Relaxed structures: amorphous Cu55B16Zr16Co13

A learned potential made each cell by melting and quenching, and DFT then relaxed it at 0 K.

A cell of the glass, with its volume free (16 B, 13 Co, 55 Cu and 16 Zr atoms), relaxed in r2SCAN:
100
Lattice="10.7312 0 0 0 10.7312 0 0 0 10.7312" pbc="T T T"
Zr 4.324 3.578 0.213
Cu 2.391 6.636 0.197
Co 0.334 2.225 0.345
Zr 8.359 2.287 0.447
Cu 4.869 6.409 0.374
Cu 10.214 10.598 0.376
Cu 5.724 9.316 0.458
Cu 6.77 4.595 0.575
Cu 1.559 4.433 0.729
B 2.32 2.401 0.767
Cu 8.7 5.917 0.828
Co 1.798 0.38 0.901
B 6.844 0.391 1.195
Cu 8.222 8.652 1.226
B 1.214 9.306 1.459
Zr 4.181 0.765 1.648
Co 6.118 2.349 1.815
Zr 3.464 8.298 1.94
B 8.465 10.688 1.921
Cu 6.535 7.098 2.04
Cu 10.008 4.177 2.118
B 2.819 3.254 2.217
Cu 3.48 5.394 2.159
B 1.542 1.911 2.321
Cu 10.147 1.421 2.39
Cu 1.314 6.079 2.522
Co 10.116 9.48 2.463
Cu 9.917 6.878 2.613
B 7.419 1.108 2.699
B 4.458 3.107 2.745
Cu 5.728 4.69 2.697
B 1.006 8.137 2.673
Cu 8.043 5.444 3.113
Zr 6.227 9.674 3.163
Cu 8.051 2.992 3.271
Co 1.235 3.693 3.418
Cu 8.399 8.339 3.64
Zr 1.532 10.417 3.618
Cu 4.8 6.751 3.767
Cu 3.067 1.94 3.891
Cu 2.471 7.287 4.324
Zr 8.957 0.406 4.532
Co 0.54 1.799 4.502
Co 0.025 8.328 4.503
Zr 5.728 1.953 4.599
Cu 4.071 10.51 4.575
Cu 9.609 3.931 4.77
Zr 3.439 4.476 4.769
Cu 6.678 4.554 4.893
Cu 6.85 7.135 4.856
Cu 0.763 5.676 4.954
Cu 9.196 6.414 5.081
B 0.883 3.542 5.49
Cu 4.594 8.387 5.558
Cu 2.303 9.123 5.766
Cu 6.484 10.196 5.907
Cu 8.64 8.793 5.959
Cu 7.874 2.723 6.264
Cu 5.154 6.178 6.314
Zr 2.26 1.36 6.382
Cu 0.11 10.328 6.394
Cu 10.288 2.153 6.683
Co 5.47 3.682 6.805
Co 1.917 4.471 6.864
Cu 10.302 4.72 6.995
Co 2.713 6.742 7.025
B 3.509 3.244 7.065
Zr 0.177 7.495 7.102
Cu 6.564 8.018 7.132
Cu 4.32 10.352 7.143
B 3.877 4.966 7.246
Zr 7.698 5.453 7.17
Cu 8.476 0.258 7.406
Cu 6.222 1.361 7.5
Cu 2.155 9.242 8.001
Cu 8.638 8.642 8.345
Co 3.964 1.855 8.511
Cu 8.971 3.315 8.466
B 4.346 3.751 8.521
Cu 6.315 9.9 8.638
Zr 4.366 7.932 8.724
Cu 5.53 5.451 8.845
Cu 10.62 9.745 8.832
Co 0.782 5.81 8.937
Cu 10.037 1.287 9.044
Zr 1.519 3.201 8.952
Cu 6.582 3.29 9.032
Co 9.26 6.103 8.977
B 1.982 7.323 8.953
Cu 1.7 0.553 9.062
Cu 3.145 5.403 9.126
B 8.027 4.751 9.697
Cu 4.006 10.435 9.695
Zr 7.168 7.247 9.913
Cu 5.953 1.16 10.156
Cu 8.047 10.343 10.195
B 3.103 1.526 10.272
Cu 10.113 4.352 10.36
Cu 2.125 9.04 10.355
Zr 10.579 7.676 10.681

A cell of the glass, with its volume free (16 B, 13 Co, 55 Cu and 16 Zr atoms), relaxed in r2SCAN:
100
Lattice="10.707 0 0 0 10.707 0 0 0 10.707" pbc="T T T"
Zr 5.259 9.844 0.012
B 9.692 2.667 0.148
Cu 3.665 5.528 0.314
B 9.987 7.857 0.268
Co 6.092 5.695 0.608
B 6.576 3.645 0.705
Cu 9.89 4.697 0.823
Cu 8.439 6.629 0.775
Cu 3.156 2.941 0.91
B 5.019 4.075 1.202
Co 9.619 0.899 1.271
Co 0.61 2.81 1.31
B 7.774 4.837 1.403
Cu 1.538 4.93 1.367
Cu 3.9 7.807 1.387
Co 8.222 2.888 1.516
Cu 6.523 8.071 1.501
Zr 0.733 9.2 1.58
Cu 2.95 0.204 1.667
Cu 7.355 10.575 1.827
B 0.8 0.966 2.009
Cu 8.904 8.608 2.023
Zr 5.458 1.858 2.156
Cu 10.496 6.594 2.36
Co 6.447 4.216 2.78
Cu 2.171 6.782 2.813
Cu 5.157 9.766 2.76
B 8.334 1.379 2.874
Cu 5.393 6.535 2.949
Co 2.189 2.197 2.989
Zr 3.58 4.552 3.006
Cu 7.793 6.351 3.128
Cu 9.27 4.45 3.307
Cu 2.994 8.988 3.343
Cu 10.358 2.135 3.52
B 7.79 2.881 3.554
Cu 9.38 10.413 3.592
Cu 0.943 4.449 3.72
Cu 7.122 8.887 3.734
Cu 1.273 10.687 3.793
Cu 3.668 0.405 4.141
Co 6.708 0.839 4.134
Cu 9.286 7.888 4.33
Cu 0.926 8.15 4.367
B 6.336 2.938 4.479
Cu 4.286 2.557 4.575
B 0.021 6.199 4.69
Co 4.092 7.353 4.661
Cu 5.178 4.784 4.98
Co 7.687 4.355 5.141
B 9.046 5.977 5.121
Zr 1.738 2.248 5.424
Zr 6.659 6.839 5.612
Zr 8.579 1.69 5.652
Zr 2.439 5.915 5.739
Cu 8.256 9.619 5.735
Cu 0.004 10.196 5.681
Cu 2.628 9.195 5.819
Zr 5.44 9.796 5.775
Cu 5.809 1.868 6.267
Zr 10.379 4.286 6.277
Cu 3.593 0.798 6.608
Cu 3.865 3.594 6.789
Zr 10.467 7.437 6.948
B 8.113 3.799 6.975
Cu 4.29 7.572 7.035
Cu 6.176 4.285 7.115
Co 8.359 5.813 7.19
B 1.918 3.9 7.424
Cu 0.119 1.656 7.492
Cu 7.957 8.248 7.688
Cu 1.426 10.334 7.699
Cu 7.376 0.01 7.782
Cu 9.691 10.158 7.818
B 9.204 2.853 7.867
Cu 2.17 7.969 8.016
B 1.054 5.192 8.059
Cu 7.153 2.335 8.188
Cu 2.503 2.071 8.263
Cu 5.838 8.9 8.302
Cu 3.671 9.833 8.302
Cu 3.207 5.586 8.378
Cu 5.709 6.116 8.395
Cu 5.28 0.88 8.486
B 10.179 5.518 8.476
Co 10.501 3.572 9.204
Cu 9.096 1.427 9.335
Co 9.252 7.029 9.272
Zr 4.913 3.514 9.523
Zr 8.047 4.541 9.502
Cu 4.177 7.508 9.642
Co 0.296 8.975 9.574
Cu 2.065 3.918 9.78
Cu 6.859 7.484 9.873
Zr 1.174 6.624 10.119
Zr 0.944 0.963 10.21
Cu 3.649 1.108 10.206
Zr 8.55 9.629 10.251
Cu 2.591 9.285 10.377
Cu 6.878 1.526 10.502

A cell of the glass, with its volume free (16 B, 13 Co, 55 Cu and 16 Zr atoms), relaxed in r2SCAN:
100
Lattice="10.7423 0 0 0 10.7423 0 0 0 10.7423" pbc="T T T"
Co 7.738 0.348 -0.001
Zr 5.073 3.55 0.052
Cu 0.358 8.64 0.118
Cu 3.959 6.025 0.246
B 7.082 4.85 0.319
Co 7.85 2.91 0.389
Cu 2.801 8.921 0.76
Cu 6.741 8.85 0.93
Cu 9.773 10.5 1.045
Co 10.569 6.316 1.081
Cu 7.937 6.572 1.116
Cu 3.482 1.565 1.225
B 5.91 5.664 1.28
Cu 2.63 4.153 1.367
Cu 6.15 1.394 1.462
Cu 10.04 3.906 1.457
Cu 4.74 7.669 1.791
Cu 4.74 10.169 1.839
Cu 2.132 6.907 1.944
Cu 9.404 8.31 1.917
B 2.524 10.639 1.991
Cu 8.927 1.702 2.185
Co 0.924 9.634 2.233
Zr 7.367 4.022 2.556
Cu 7.717 10.313 2.571
Zr 1.06 1.995 2.723
Cu 4.714 2.985 2.723
Cu 0.941 5.073 2.975
Cu 9.316 5.89 3.11
Cu 6.473 6.638 3.172
Cu 2.908 8.826 3.312
Zr 4.044 5.503 3.398
Cu 3.474 0.853 3.481
Cu 0.383 7.564 3.674
Cu 5.969 8.971 3.654
Cu 9.892 3.534 3.859
Zr 10.117 10.138 3.99
Cu 8.402 7.896 4.099
Zr 6.001 0.99 4.235
Cu 8.581 1.478 4.49
Co 1.666 0.024 4.834
Cu 6.266 3.631 4.831
Co 1.743 3.838 4.841
Cu 7.714 5.59 4.906
B 2.396 1.868 4.998
Cu 4.075 3.042 4.999
Cu 2.018 6.413 5.011
Co 4.191 7.816 5.077
B 3.249 9.611 5.227
Cu 7.767 9.969 5.26
B 5.008 9.665 5.436
Co 4.008 0.701 5.772
Cu 8.362 3.36 5.796
Zr 10.277 5.334 5.838
Co 5.244 5.483 5.792
Zr 0.192 2.076 5.926
B 3.364 4.776 5.876
Cu 9.984 8.058 5.974
Zr 6.452 7.69 6.228
Cu 1.671 8.601 6.191
B 1.854 4.947 6.609
Cu 10.608 10.297 6.813
Cu 8.466 0.924 7.008
Co 2.709 2.855 6.965
Cu 6.12 10.411 7.111
Cu 7.355 5.075 7.22
Co 3.98 9.343 7.157
Cu 2.087 0.171 7.396
Zr 6.177 2.366 7.383
Zr 3.503 6.714 7.448
Co 0.834 6.563 7.476
Cu 8.464 9.259 7.534
B 3.92 1.253 7.603
Cu 8.869 6.908 7.865
Cu 9.23 3.147 7.975
Cu 4.964 4.515 8.101
Cu 0.71 4.216 8.177
B 5.257 8.409 8.236
Cu 0.456 1.796 8.504
Cu 10.666 8.505 8.479
B 2.539 1.613 8.717
B 4.006 2.566 8.705
B 7.071 0.523 8.799
Cu 2.276 8.925 8.942
B 8.184 1.848 9.14
Cu 9.636 10.665 9.185
Co 7.164 3.848 9.252
Cu 2.924 4.371 9.316
Cu 6.818 9.223 9.265
Zr 6.373 6.515 9.447
Zr 4.725 0.299 9.665
B 6.59 1.83 9.895
Zr 9.331 5.131 9.863
Zr 1.463 6.466 10.012
Cu 4.422 8.26 10.027
B 3.06 2.262 10.166
Cu 8.821 8.145 10.167
Zr 1.441 0.33 10.545
Cu 1.071 3.316 10.517
Cu 9.889 1.935 10.58

A cell of the glass, with its volume free (16 B, 13 Co, 55 Cu and 16 Zr atoms), relaxed in r2SCAN:
100
Lattice="10.7343 0 0 0 10.7343 0 0 0 10.7343" pbc="T T T"
Cu 3.508 2.422 0.139
Cu 2.792 8.172 0.153
B 5.315 1.206 0.321
Co 10.391 1.154 0.311
B 8.418 0.923 0.383
Cu 3.816 5.819 0.411
Cu 1.366 6.241 0.362
Cu 6.154 6.499 0.454
Co 6.464 10.257 0.608
B 1.972 0.833 0.732
Zr 5.827 3.684 0.664
Cu 10.328 4.164 0.714
Cu 7.948 8.141 0.855
Cu 9.809 6.654 1.328
Cu 1.302 2.656 1.375
B 2.459 10.035 1.455
Zr 4.947 8.632 1.652
Cu 8.901 10.218 1.796
Cu 7.022 1.474 1.876
Cu 3.154 4.117 1.941
Cu 1.063 8.267 1.85
Cu 9.371 2.36 2.18
Zr 4.067 1.155 2.441
Cu 3.071 6.762 2.408
Zr 8.154 4.976 2.569
Zr 0.615 0.311 2.723
Co 5.367 5.642 2.698
Zr 0.778 5.291 2.894
Cu 7.023 7.47 2.981
Cu 6.824 10.124 3.182
Co 6.372 3.178 3.337
B 4.652 3.904 3.297
Cu 9.991 8.033 3.396
Cu 2.791 9.333 3.372
Cu 1.928 2.83 3.764
B 6.148 1.275 4.048
Cu 8.346 1.263 4.082
Cu 10.19 3.226 4.296
Co 3.343 4.972 4.271
Cu 1.748 7.371 4.361
B 8.148 3.431 4.483
Cu 4.789 10.308 4.583
Cu 2.333 0.678 4.831
Zr 4.439 7.32 4.769
Cu 8.96 9.722 4.795
Cu 8.393 6.899 4.867
B 9.047 4.885 5.144
Cu 6.699 8.644 5.05
Cu 10.549 1.039 5.247
B 6.809 2.456 5.171
Co 1.012 4.86 5.225
Zr 6.497 4.972 5.216
Cu 0.617 9.462 5.189
Zr 4.31 2.493 5.311
B 2.52 5.965 5.865
Co 2.946 9.408 5.878
B 2.697 4.189 6.008
Cu 1.34 2.6 6.192
Cu 8.59 2.485 6.347
Zr 10.729 6.955 6.271
Zr 6.691 0.324 6.398
Cu 10.238 4.175 6.846
Cu 4.346 5.212 6.883
Cu 8.158 8.597 6.932
Cu 6.264 6.997 6.952
Co 2.941 7.449 6.98
Cu 5.004 9.069 6.953
Cu 9.332 0.237 7.102
Cu 1.32 0.274 7.213
Cu 6.11 3.094 7.192
Co 8.542 5.945 7.152
B 1.535 8.833 7.178
Cu 3.935 0.657 7.312
Cu 3.049 2.909 7.831
Cu 1.886 5.16 7.797
Co 10.494 9.104 7.862
B 9.375 7.562 8.253
Cu 8.302 3.905 8.396
B 6.486 8.682 8.39
Cu 7.696 1.62 8.531
Cu 3.025 9.514 8.535
Zr 10.593 2.173 8.723
Cu 6.29 5.103 8.681
Cu 1.452 7.44 8.872
Zr 4.522 7.238 9.022
Cu 5.572 10.38 9.027
Co 5.238 2.015 9.129
Zr 10.284 5.527 9.208
Cu 7.626 7.117 9.202
Cu 4.135 4.35 9.296
Co 2.085 1.266 9.415
Zr 8.401 9.862 9.443
Cu 1.812 4.024 10.072
Co 10.019 7.882 10.116
Zr 0.834 9.886 10.125
B 6.33 8.591 10.159
B 6.888 1.342 10.384
Cu 8.445 2.888 10.65
Cu 8.086 5.254 10.63
Cu 3.802 10.529 10.669

A cell of the glass, with its volume free (16 B, 13 Co, 55 Cu and 16 Zr atoms), relaxed in r2SCAN:
100
Lattice="10.732 0 0 0 10.732 0 0 0 10.732" pbc="T T T"
Cu 0.363 0.628 0.072
B 1.39 7.028 0.074
B 9.964 4.071 0.326
Cu 9.305 9.603 0.386
Zr 1.555 3.056 0.708
Cu 6.518 3.626 0.787
Cu 6.24 8.244 0.776
Co 0.384 5.556 0.988
B 0.015 7.587 0.997
Cu 7.113 10.549 0.987
Zr 4.526 1.804 1.208
Cu 8.721 7.399 1.204
Cu 2.782 5.6 1.417
Zr 9.002 2.014 1.481
Cu 5.1 5.33 1.598
Cu 8.53 4.95 1.657
Co 1.765 7.744 1.925
B 10.378 3.998 1.981
Zr 2.214 10.164 1.994
B 10.311 10.674 2.031
B 0.632 1.248 2.119
Cu 4.253 7.473 2.27
Co 4.99 9.838 2.327
Cu 6.842 6.571 2.46
Co 10.383 8.843 2.455
Co 6.479 1.283 2.799
B 6.86 9.58 2.789
B 0.312 2.68 2.876
Cu 3.67 4.027 2.957
Cu 10.236 6.417 3.012
Co 8.545 10.508 3.031
B 4.165 0.616 3.226
Co 2.391 1.876 3.163
Cu 1.245 4.487 3.191
Zr 6.638 3.8 3.495
Cu 9.363 3.787 3.823
B 8.404 5.681 3.825
Cu 2.423 6.385 3.753
Cu 5.864 8.178 4.033
B 8.103 1.518 4.057
Cu 3.295 8.678 4.117
Zr 8.569 8.202 4.243
Cu 4.618 2.281 4.333
Cu 4.783 5.991 4.251
Zr 0.269 0.392 4.364
Cu 0.816 8.282 4.403
B 6.912 6.172 4.502
Cu 0.679 2.926 4.887
B 8.671 0.124 5.022
Cu 3.335 0.172 4.979
Zr 6.176 10.723 4.959
Zr 2.836 4.18 5.614
Zr 10.677 5.823 5.584
Cu 9.236 2.254 5.755
Cu 7.98 4.84 5.83
Cu 6.858 2.467 5.954
Cu 5.472 4.502 6.016
Cu 2.411 7.123 5.979
Cu 4.573 8.384 6.117
Cu 9.929 9.292 6.167
Co 6.394 6.85 6.26
Cu 1.916 9.503 6.306
Cu 2.177 1.524 6.444
Cu 4.516 2.048 6.687
Cu 7.107 9.058 6.948
Cu 8.523 0.254 7.065
Cu 8.82 7.169 7.097
Cu 0.485 3.028 7.172
Cu 0.508 7.879 7.519
Co 1.343 5.513 7.63
Cu 9.47 4.512 7.668
Zr 4.055 10.288 7.789
Cu 6.362 0.869 7.88
Zr 3.983 6.211 7.887
Cu 8.335 2.466 8.042
Zr 0.485 0.236 8.072
Co 3.088 3.698 8.126
Cu 7.293 5.694 8.155
B 2.288 8.751 8.417
Zr 5.837 3.532 8.457
Cu 5.676 8.063 8.615
Cu 9.301 9.064 8.645
B 1.096 3.98 8.832
B 1.739 7.224 9.044
Co 1.824 2.024 9.101
Co 4.152 1.766 9.276
Cu 7.121 9.866 9.365
Co 10.317 2.799 9.547
Zr 10.115 6.194 9.531
Cu 8.917 0.724 9.583
Cu 7.755 7.527 9.718
Cu 8.207 4.096 9.918
Cu 2.194 5.376 9.891
Cu 2.6 10.649 10.036
Cu 0.742 8.926 10.081
Cu 6.734 1.652 10.177
Cu 5.947 5.937 10.174
Cu 5.038 10.355 10.436
Cu 4.149 4.125 10.468
Zr 3.574 8.101 10.478

A cell of the glass, with its volume free (16 B, 13 Co, 55 Cu and 16 Zr atoms), relaxed in r2SCAN:
100
Lattice="10.7149 0 0 0 10.7149 0 0 0 10.7149" pbc="T T T"
B 6.876 6.106 0.047
Co 1.309 9.703 0.027
Zr 3.845 9.339 0.053
Cu 5.369 1.139 0.167
B 2.19 4.122 0.184
Co 0.574 7.295 0.152
Zr 2.691 1.767 0.396
Cu 7.225 2.996 0.375
Zr 9.331 5.382 0.399
Cu 8.643 0.523 0.571
B 1.347 5.581 0.762
Cu 5.025 6.95 1.005
Zr 6.629 9.591 1.346
Co 3.334 5.064 1.541
Cu 4.943 3.041 1.58
Cu 0.228 0.752 1.743
Cu 9.233 2.588 1.664
Cu 6.576 4.841 1.685
Zr 9.954 8.644 1.935
Cu 7.661 6.972 2.038
Zr 2.364 7.34 2.147
Cu 6.862 1.591 2.182
Zr 0.919 3.744 2.342
Cu 2.242 10.083 2.256
Cu 4.292 0.764 2.37
Co 0.003 6.152 2.381
Co 4.48 8.95 2.86
Cu 8.748 4.651 3.029
Cu 8.546 0.11 3.213
Cu 2.106 1.48 3.436
Cu 3.463 3.515 3.401
Zr 5.174 6.308 3.485
Cu 5.864 3.462 3.756
Cu 7.04 8.68 3.788
Cu 6.001 0.208 3.878
Cu 10.287 1.72 3.903
B 2.116 8.868 4.04
Cu 0.481 10.149 3.992
Cu 8.085 2.604 4.053
B 10.676 5.365 4.159
Co 0.726 7.517 4.489
Zr 8.721 6.783 4.584
Co 3.4 10.332 4.572
Zr 2.353 5.463 4.815
B 5.109 9.121 4.824
Co 3.499 7.732 4.937
Cu 1.129 3.191 4.962
Cu 9.212 9.383 5.13
Cu 7.176 4.628 5.419
Cu 9.608 4.073 5.518
Cu 6.4 1.877 5.616
Cu 4.822 4.737 5.621
B 4.922 0.047 5.673
Cu 8.813 0.942 5.739
Cu 6.117 7.382 5.684
Cu 1.125 0.973 5.754
Zr 3.667 2.322 5.818
B 0.065 5.875 5.794
Cu 6.913 9.988 5.929
Cu 1.733 9.203 6.042
B 3.996 6.431 6.538
Cu 10.113 7.767 6.611
Cu 7.991 2.988 7.121
Cu 1.065 4.262 7.074
Cu 2.96 0.261 7.201
Cu 10.226 2.227 7.181
Cu 8.494 5.768 7.161
Zr 4.457 8.765 7.342
Zr 1.723 6.923 7.449
Cu 5.505 0.672 7.475
Cu 5.61 3.431 7.466
Cu 6.044 5.902 7.564
Co 3.395 4.675 7.705
Zr 0.06 10.233 7.789
Zr 7.738 8.418 7.854
Cu 8.078 0.431 8.037
Cu 1.555 2.032 8.303
B 4.105 6.461 8.265
Cu 9.831 4.32 8.457
Co 2.277 9.082 8.614
Co 3.897 2.175 8.674
Cu 9.835 6.92 8.899
Cu 6.552 2.017 9.081
Cu 7.424 4.33 9.091
B 4.321 0.292 9.155
B 7.616 6.312 9.165
B 2.522 0.245 9.253
B 2.658 3.589 9.299
B 0.596 8.36 9.285
Cu 1.149 5.226 9.407
Co 6.072 9.926 9.401
Cu 8.963 2.341 9.483
Cu 5.671 7.401 9.466
B 7.933 9.928 9.818
Cu 0.098 0.921 10.038
Cu 3.03 6.796 10.038
Zr 4.804 4.594 10.052
Co 9.764 9.386 10.074
Cu 0.304 3.195 10.466
Cu 8.028 7.846 10.517
